Relaxed structures: amorphous B38W35Mo15Co12

A learned potential made each cell by melting and quenching, and DFT then relaxed it at 0 K.

A cell of the glass, with its volume free (38 B, 12 Co, 15 Mo and 35 W atoms), relaxed in r2SCAN:
100
Lattice="10.478 0 0 0 10.478 0 0 0 10.478" pbc="T T T"
W 9.573 3.088 0.021
W 4.056 4.032 0.034
B 9.026 0.647 0.079
B 0.32 0.458 0.179
B 1.525 9.701 0.21
W 9.164 5.581 0.263
B 3.208 1.713 0.424
B 0.636 6.557 0.508
Mo 7.06 7.261 0.669
B 5.233 5.848 1.173
W 2.836 6.105 1.228
W 3.559 9.07 1.195
W 7.393 1.527 1.305
Mo 6.77 4.167 1.456
Mo 1.125 3.75 1.725
Co 10.06 1.448 1.789
W 1.101 8.22 1.939
W 4.777 2.137 1.964
W 6.081 9.73 1.954
W 9.03 9.727 1.998
W 1.918 0.73 2.108
B 3.198 3.962 2.164
B 8.16 5.815 2.236
B 6.417 6.107 2.505
W 9.094 3.579 2.728
W 10.245 6.075 3.013
Mo 4.736 7.468 2.969
B 8.641 1.371 3.285
B 7.088 2.583 3.33
W 4.869 4.687 3.3
Mo 7.659 7.789 3.347
B 2.491 9.225 3.42
B 9.878 8.302 3.489
B 0.555 9.84 3.466
W 4.255 0.146 3.711
Co 7.038 0.393 3.85
W 2.776 2.702 3.943
B 0.713 4.087 3.934
Mo 2.388 5.667 3.9
W 0.263 1.862 4.114
Mo 7.426 4.933 4.209
B 5.793 8.973 4.233
W 1.074 8.058 4.927
W 5.682 2.574 5.032
W 9.343 9.866 5.038
B 7.266 9.131 5.054
B 0.509 5.844 5.243
W 2.018 0.208 5.267
Co 9.697 4.133 5.267
B 4.227 6.067 5.337
W 3.737 8.302 5.3
B 5.599 4.889 5.543
Mo 8.943 6.81 5.5
Mo 8.488 1.911 5.587
B 1.334 4.304 5.697
B 3.817 1.55 5.879
Mo 6.227 7.19 5.874
W 5.739 0.019 5.969
W 3.599 3.965 6.061
B 0.12 0.981 6.296
B 0.507 9.739 6.51
W 7.429 4.191 6.834
Co 7.841 8.787 6.848
B 6.735 1.982 6.906
W 2.203 6.26 6.861
B 2.042 8.724 6.991
Co 2.348 1.979 7.35
B 1.708 3.969 7.441
W 10.194 5.371 7.374
Mo 10.269 8.085 7.542
Co 9.205 0.175 7.639
W 3.787 10.228 7.592
W 10.275 2.753 7.715
W 5.077 5.603 7.698
Co 3.951 7.743 7.769
Mo 4.946 2.478 8.039
Co 6.698 0.144 8.066
B 3.241 4.265 8.315
Mo 8.103 6.657 8.409
W 1.2 0.001 8.484
Co 6.173 8.329 8.585
B 8.673 4.263 8.743
B 8.204 9.032 8.692
W 7.773 2.094 8.911
B 3.269 5.93 9.056
B 9.98 1.218 9.249
B 3.105 1.333 9.159
B 0.047 6.667 9.272
B 4.253 8.867 9.408
Mo 6.616 4.728 9.522
W 1.354 4.861 9.54
W 2.061 7.79 9.472
B 3.043 10.071 9.757
Co 1.466 2.213 10.006
Co 4.69 6.905 10.043
W 5.111 0.596 10.081
Mo 9.863 8.609 10.228
B 5.992 2.68 10.286
Co 7.47 9.834 10.297
B 5.622 8.798 10.47

A cell of the glass, with its volume free (38 B, 12 Co, 15 Mo and 35 W atoms), relaxed in r2SCAN:
100
Lattice="10.4981 0 0 0 10.4981 0 0 0 10.4981" pbc="T T T"
Co 4.56 6.749 0.217
W 1.399 2.627 0.305
W 10.37 0.439 0.362
Mo 6.605 8.42 0.404
W 4.646 2.937 0.563
B 0.921 5.249 0.818
Mo 2.211 9.665 0.934
W 7.608 3.408 0.956
Mo 4.935 0.192 1.113
B 4.514 8.498 1.213
Mo 7.71 0.411 1.253
W 3.113 5.08 1.252
B 3.037 1.295 1.529
B 9.423 2.047 1.672
W 6.174 5.697 1.826
W 9.278 8.66 1.79
B 7.707 7.209 1.92
W 9.421 5.652 2.047
B 2.785 2.886 2.075
Co 1.283 6.822 2.078
B 5.855 2.384 2.406
B 9.607 0.414 2.635
B 9.157 3.515 2.607
B 3.897 9.244 2.61
Mo 1.069 4.107 2.834
W 1.173 1.293 2.867
W 4.108 7.051 2.911
B 6.043 0.629 2.97
Mo 6.327 8.722 2.995
Mo 4.197 3.966 3.326
B 10.299 7.625 3.42
Mo 1.823 8.727 3.425
Mo 7.876 1.721 3.511
B 2.394 5.828 3.644
W 3.726 0.687 3.655
Mo 7.105 4.109 3.686
B 0.02 9.871 3.781
B 5.655 5.759 4.076
Co 8.508 9.756 4.062
W 8.216 7.011 4.16
B 5.605 2.235 4.296
B 4.089 8.983 4.418
Co 0.426 6.119 4.47
B 0.863 2.837 4.563
B 3.953 5.817 4.747
W 9.526 3.968 4.792
B 2.21 1.905 4.912
Mo 9.998 1.215 5.13
Mo 6.032 10.451 5.116
Co 10.329 8.433 5.279
W 2.309 4.412 5.425
W 5.566 7.487 5.487
B 7.43 8.762 5.465
Mo 2.605 7.368 5.645
W 1.797 10.273 5.597
W 5.118 4.182 5.737
W 7.284 2.373 6.087
W 4.006 1.817 6.239
W 7.314 5.259 6.304
B 0.29 6.731 6.38
W 3.949 9.494 6.822
W 8.594 10.238 6.82
W 1.18 2.552 6.906
B 9.375 2.802 6.874
Co 10.03 4.874 6.94
W 8.566 7.49 6.946
B 0.257 0.396 7.106
B 6.056 0.75 7.098
B 3.531 4.059 7.38
W 0.784 8.476 7.677
W 1.841 5.619 7.771
W 4.778 6.31 7.775
B 2.941 7.666 7.908
W 6.385 9.074 7.907
B 8.662 5.629 8.159
W 5.54 3.245 8.271
B 10.172 6.563 8.306
B 6.954 5.786 8.403
Co 7.416 1.095 8.529
Mo 1.965 0.398 8.583
Co 9.974 1.789 8.607
B 10.282 10.314 8.647
W 8.062 3.57 8.697
Co 2.945 2.676 8.8
W 4.758 0.845 8.87
B 6.056 7.073 9.317
Co 3.741 4.788 9.356
Mo 4.162 8.836 9.451
W 8.668 9.219 9.504
W 10.252 4.634 9.624
B 0.742 9.176 9.764
B 1.885 4.666 9.873
B 6.558 10.412 9.896
Co 6.008 4.968 9.965
W 2.19 7.052 9.961
B 6.444 1.734 10.24
W 8.156 6.352 10.244
B 3.177 1.144 10.331
B 9.529 2.564 10.384
Co 10.411 7.393 10.46

A cell of the glass, with its volume free (38 B, 12 Co, 15 Mo and 35 W atoms), relaxed in r2SCAN:
100
Lattice="10.4934 0 0 0 10.4934 0 0 0 10.4934" pbc="T T T"
B 7.831 2.252 0.114
W 2.748 2.754 0.101
B 1.612 7.003 0.141
Mo 10.11 1.728 0.215
W 9.641 6.781 0.295
B 6.195 8.613 0.377
B 4.996 2.452 0.595
W 5.514 6.343 0.657
B 3.935 10.028 0.771
B 0.215 10.076 0.776
W 6.275 0.498 0.897
W 9.301 4.099 0.935
W 1.298 4.855 0.907
Co 6.705 3.909 0.966
B 9.294 0.213 1.658
B 0.853 6.929 1.85
Mo 2.098 9.087 1.869
W 3.102 6.671 1.965
W 3.632 1.152 2.066
W 4.242 4.145 2.085
B 5.617 2.256 2.217
Mo 7.497 7.382 2.179
Mo 8.018 1.939 2.348
Mo 9.966 8.701 2.329
B 2.242 2.992 2.445
B 0.501 3.309 2.384
B 6.411 5.258 2.427
W 4.99 8.838 2.374
B 7.955 4.418 2.57
W 0.756 0.971 2.702
Co 9.723 5.925 2.722
W 7.751 9.85 3.111
Co 5.71 0.856 3.739
W 1.774 4.978 3.684
W 5.121 6.422 3.807
Co 0.771 7.432 3.847
W 6.323 3.466 3.859
B 1.24 9.54 3.907
B 1.201 2.839 3.959
W 9.502 3.518 4.01
Mo 7.659 5.685 4.348
Co 3.115 10.249 4.267
B 9.239 1.177 4.442
B 6.776 8.056 4.405
Mo 3.429 2.44 4.533
Mo 2.939 7.715 4.544
B 7.541 1.502 4.601
Co 9.931 9.883 4.573
B 10.164 5.626 4.659
W 9.063 7.734 5.216
B 4.62 0.598 5.311
Mo 0.908 1.211 5.507
W 4.933 8.843 5.747
W 4.887 4.446 5.785
Mo 7.349 9.942 5.79
Co 0.727 3.746 5.891
B 4.295 6.616 5.942
Co 0.953 6.357 5.983
W 1.319 9.006 6.146
B 7.155 4.176 6.205
W 6.056 2.069 6.297
W 8.817 2.316 6.442
Mo 6.543 6.679 6.385
B 2.47 2.73 6.536
W 9.099 5.242 6.633
W 3.361 0.707 7.075
Co 2.397 4.737 7.111
B 10.352 7.521 7.184
W 9.547 9.753 7.268
B 4.358 5.685 7.513
W 2.839 7.278 7.476
B 10.265 3.838 7.697
Co 5.747 10.216 7.791
B 4.119 9.118 7.887
B 1.196 10.476 7.867
B 7.493 9.268 8.144
B 5.259 1.472 8.179
W 0.992 2.152 8.18
W 3.954 3.216 8.236
B 2.495 9.399 8.248
W 8.479 7.225 8.346
W 7.958 1 8.596
Mo 6.239 5.014 8.578
W 0.562 5.839 8.641
Mo 5.772 7.786 8.677
W 8.455 3.748 8.994
B 10.343 0.264 9.091
B 1.874 4.098 9.119
Mo 0.686 8.524 9.187
Co 6.16 2.592 9.445
B 0.218 3.719 9.583
W 3.399 5.633 9.63
B 6.54 9.775 9.568
Co 4.385 0.893 9.779
W 1.992 0.275 10.121
W 3.49 8.325 10.098
B 4.894 4.053 10.298
B 7.707 5.576 10.341
Mo 8.715 9.383 10.316
B 7.429 7.335 10.381

A cell of the glass, with its volume free (38 B, 12 Co, 15 Mo and 35 W atoms), relaxed in r2SCAN:
100
Lattice="10.5022 0 0 0 10.5022 0 0 0 10.5022" pbc="T T T"
Co 5.155 10.21 0.065
W 1.298 5.523 0.218
B 3.117 6.885 0.393
Mo 6.658 1.361 0.483
W 4.684 5.142 0.706
Co 9.063 0.569 0.796
W 6.914 6.551 0.81
B 0.237 1.709 0.944
B 1.574 2.875 0.926
Mo 9.556 7.94 0.869
W 4.092 2.191 1.348
Mo 7.023 3.597 1.365
W 3.384 9.519 1.423
B 4.247 7.314 1.646
W 0.721 9.78 1.85
B 7.44 10.305 1.939
W 9.827 3.585 1.986
W 6.002 8.665 2.098
B 8.281 5.348 2.166
Mo 2.506 4.382 2.292
W 2.054 7.249 2.327
B 10 1.261 2.435
B 6.388 5.261 2.587
B 3.312 0.803 2.742
W 1.53 1.991 2.994
Co 5.002 3.733 3.15
Mo 10.266 6.014 3.146
W 7.942 1.584 3.166
B 3.965 8.293 3.202
B 9.681 8.44 3.179
W 5.369 0.464 3.363
Mo 4.612 6.21 3.56
W 7.64 6.988 3.628
B 0.83 8.469 3.814
B 0.859 4.094 3.864
B 1.932 5.532 3.982
W 7.85 9.521 4.043
B 3.604 1.848 4.146
Mo 7.572 4.175 4.114
W 2.655 9.904 4.191
Mo 10.388 10.486 4.231
W 2.354 7.333 5.089
Mo 5.113 8.779 5.104
B 8.767 0.868 5.205
B 7.818 2.279 5.244
W 5.561 2.566 5.192
W 9.949 3.019 5.241
Mo 2.919 3.867 5.287
Co 1.684 1.559 5.409
B 6.181 6.831 5.37
W 9.896 7.763 5.427
Co 0.49 5.447 5.524
B 4.402 6.746 5.79
Co 5.575 5.011 5.897
Mo 6.893 0.386 6.122
W 8.14 5.803 6.092
B 9.049 9.743 6.086
W 3.896 0.657 6.312
Co 7.493 8.319 6.39
W 1.2 9.715 6.533
B 3.662 5.663 6.926
B 1.023 7.389 6.941
B 9.793 4.483 6.952
W 7.527 3.211 7.161
W 9.574 1.024 7.31
B 5.676 1.776 7.391
Co 5.538 7.017 7.404
W 3.192 8.088 7.531
Mo 1.587 4.524 7.653
B 6.594 5.27 7.686
Mo 1.696 1.89 7.817
B 10.209 3.067 7.8
Co 10.074 6.251 7.804
Mo 4.717 3.841 7.906
B 7.874 9.898 8.009
Mo 5.674 9.571 8.057
B 2.609 10.311 8.217
B 8.465 4.975 8.27
W 9.775 8.753 8.291
B 1.445 6.737 8.538
B 0.737 10.478 8.633
W 7.674 7.078 8.779
B 6.393 2.413 8.929
W 4.296 1.332 9.05
Co 3.33 5.977 9.028
B 5.569 5.918 9.119
B 8.813 0.288 9.289
Co 6.802 4.429 9.495
B 3.542 9.644 9.499
W 8.64 2.568 9.586
B 10.462 6.962 9.597
W 2.958 3.534 9.812
Co 0.416 3.189 9.855
W 4.884 7.849 9.937
W 1.673 8.428 10.012
B 5.287 3.136 10.139
B 10.348 9.968 10.164
W 7.472 9.267 10.284
W 1.954 0.848 10.357
W 9.131 5.262 10.483

A cell of the glass, with its volume free (38 B, 12 Co, 15 Mo and 35 W atoms), relaxed in r2SCAN:
100
Lattice="10.4837 0 0 0 10.4837 0 0 0 10.4837" pbc="T T T"
Co 0.438 3.532 0.062
W 6.371 2.361 0.156
Mo 4.406 6.329 0.153
B 0.794 8.479 0.269
B 8.653 2.202 0.374
Mo 2.751 1.502 0.513
Co 7.902 0.353 0.709
W 8.474 4.473 0.689
B 5.762 8.002 0.69
Mo 5.338 10.274 1.078
Mo 10.399 1.135 1.276
Co 4.894 3.934 1.26
Co 2.558 4.473 1.329
B 4.551 1.863 1.615
W 2.115 7.096 1.573
B 1.308 2.937 1.775
W 6.486 5.978 1.758
B 3.395 8.911 1.824
Co 1.613 9.801 1.775
W 7.464 8.574 2.038
B 6.781 3.781 2.15
Mo 0.197 5.093 2.235
B 3.971 5.647 2.2
B 8.682 6.469 2.173
Co 8.233 2.358 2.265
B 7.183 0.286 2.467
W 10.156 8.202 2.494
B 8.993 10.234 2.45
B 1.7 1.375 2.591
Mo 4.791 7.71 3.041
W 3.599 0.232 3.137
Mo 3.282 2.982 3.128
W 5.962 1.939 3.243
B 5.882 9.926 3.3
B 9.23 1.201 3.479
W 0.173 2.834 3.679
W 8.326 4.603 3.757
Mo 5.409 4.86 3.808
B 0.849 6.81 3.757
Mo 2.544 5.496 3.912
B 9.615 6.479 3.904
W 0.464 0.003 4.05
W 2.357 8.44 4.069
B 2.096 1.52 4.302
W 7.462 7.238 4.339
W 7.82 10.286 4.545
Co 8.236 2.235 4.925
B 4.979 2.943 4.865
Co 4.797 9.822 5.041
B 6.749 3.507 5.119
B 3.742 4.108 5.119
Co 0.183 4.895 5.097
B 5.412 7.883 5.327
Co 1.967 3.123 5.41
B 6.826 5.306 5.39
W 9.74 8.562 5.449
B 9.281 6.205 5.628
Co 4.117 6.386 5.554
B 1.471 9.225 5.991
Mo 5.853 1.414 6.123
B 3.802 2.678 6.157
Mo 1.204 6.967 6.264
Mo 2.626 0.642 6.354
W 10.359 2.3 6.421
B 0.419 0.097 6.476
W 6.706 9.22 6.606
Mo 5.349 4.238 6.734
W 8.359 4.422 6.716
B 7.949 1.882 6.925
W 2.621 4.945 6.881
W 3.608 8.412 6.856
W 6.404 6.677 7.136
B 1.986 2.844 7.493
B 4.673 10.366 7.51
W 9.041 10.452 7.623
W 8.969 7.185 7.651
B 6.534 2.667 8.083
Co 4.383 6.057 8.129
W 0.339 4.728 8.232
W 0.949 9.151 8.219
W 4.214 2.053 8.277
B 0.419 6.993 8.301
B 7.54 8.747 8.632
W 6.665 0.471 8.801
W 0.839 1.463 8.765
W 8.726 2.863 8.803
B 8.579 5.22 8.94
W 5.232 8.545 8.998
W 2.334 6.879 9.097
W 6.238 4.595 9.29
W 2.995 4.074 9.38
B 4.491 0.265 9.467
B 9.218 0.917 9.724
Mo 7.436 6.936 9.985
W 2.958 9.228 10.127
W 9.254 9.167 10.053
B 6.969 9.154 10.341
B 1.023 10.237 10.312
Mo 10.136 6.529 10.356
B 1.434 5.311 10.475

A cell of the glass, with its volume free (38 B, 12 Co, 15 Mo and 35 W atoms), relaxed in r2SCAN:
100
Lattice="10.4725 0 0 0 10.4725 0 0 0 10.4725" pbc="T T T"
Mo 6.211 3.667 0.049
W 3.798 4.744 0.03
B 4.412 2.458 0.11
W 1.421 7.586 0.137
W 7.212 7.81 0.054
B 6.463 10.063 0.111
W 3.592 0.277 0.18
Mo 8.31 1.076 0.199
W 9.523 6.252 0.163
Co 8.569 3.813 0.39
B 7.513 5.595 0.714
W 0.967 10.252 1.344
W 10.438 2.49 1.37
B 2.722 8.746 1.358
W 1.431 4.995 1.465
Mo 5.015 8.812 1.544
B 9.825 8.303 1.594
Mo 5.514 1.099 1.74
W 2.755 2.442 1.685
W 5.591 6.048 1.761
B 7.123 4.374 1.982
Mo 7.932 9.658 2.02
B 3.635 4.719 2.223
B 10.458 6.699 2.153
Co 8.169 6.986 2.292
B 9.566 0.827 2.485
W 7.766 2.247 2.582
Co 5.202 3.514 2.63
W 9.341 4.754 2.586
W 2.973 6.757 2.743
B 6.619 8.06 2.836
B 10.05 9.693 2.983
B 0.802 3.585 3.106
Co 0.884 8.18 3.056
Mo 3.122 9.854 3.118
W 1.034 1.325 3.744
B 4.587 5.247 3.719
B 9.59 6.948 3.682
B 5.821 2.088 3.862
Mo 2.738 3.783 4.088
W 6.95 5.006 4.145
W 6.18 10.264 4.105
W 0.905 5.702 4.253
W 4.976 7.581 4.259
Mo 3.767 1.483 4.455
B 0.612 9.533 4.454
W 8.925 0.22 4.604
W 9.722 3.036 4.656
B 9.142 5.513 4.753
W 7.65 7.598 4.789
Co 7.293 2.341 5.07
B 2.095 10.391 5.149
Co 5.126 3.654 5.232
Mo 2.216 8.081 5.386
Co 4.111 9.682 5.536
Mo 3.481 5.742 5.679
W 10.092 7.528 5.792
B 8.069 3.905 6.079
B 8.084 5.727 6.128
B 7.37 0.223 6.163
B 3.412 2.717 6.416
B 4.218 7.718 6.42
B 8.423 9.081 6.392
W 0.227 10.199 6.54
W 5.36 1.33 6.679
W 0.991 2.255 6.668
B 6.513 3.316 6.72
W 10.114 4.732 6.716
W 5.874 6.096 6.655
B 1.416 6.289 6.694
W 6.087 8.876 6.712
Co 2.859 0.631 6.829
Co 2.206 4.307 6.929
Mo 8.511 1.899 7.275
B 3.647 9.087 7.492
B 9.655 8.611 7.696
Mo 4.785 4.061 7.95
Co 1.249 8.101 7.914
W 8.156 7.102 7.977
B 4.052 0.183 8.35
W 7.685 4.466 8.273
W 7.667 9.943 8.429
B 9.95 0.726 8.485
W 3.589 6.933 8.497
B 9.7 5.337 8.729
B 10.312 7.078 8.704
Mo 2.88 2.449 8.8
Mo 1.672 10.339 8.897
Mo 1.459 5.394 9.02
W 10.231 3.004 9.119
W 5.827 1.336 9.237
Co 5.134 9.086 9.231
B 7.805 2.624 9.329
Co 5.971 6.023 9.339
W 9.784 9.064 9.843
B 10.469 0.831 10.105
B 3.533 8.324 10.337
B 1.547 1.609 10.431
B 1.628 3.449 10.364
B 4.838 7.219 10.397
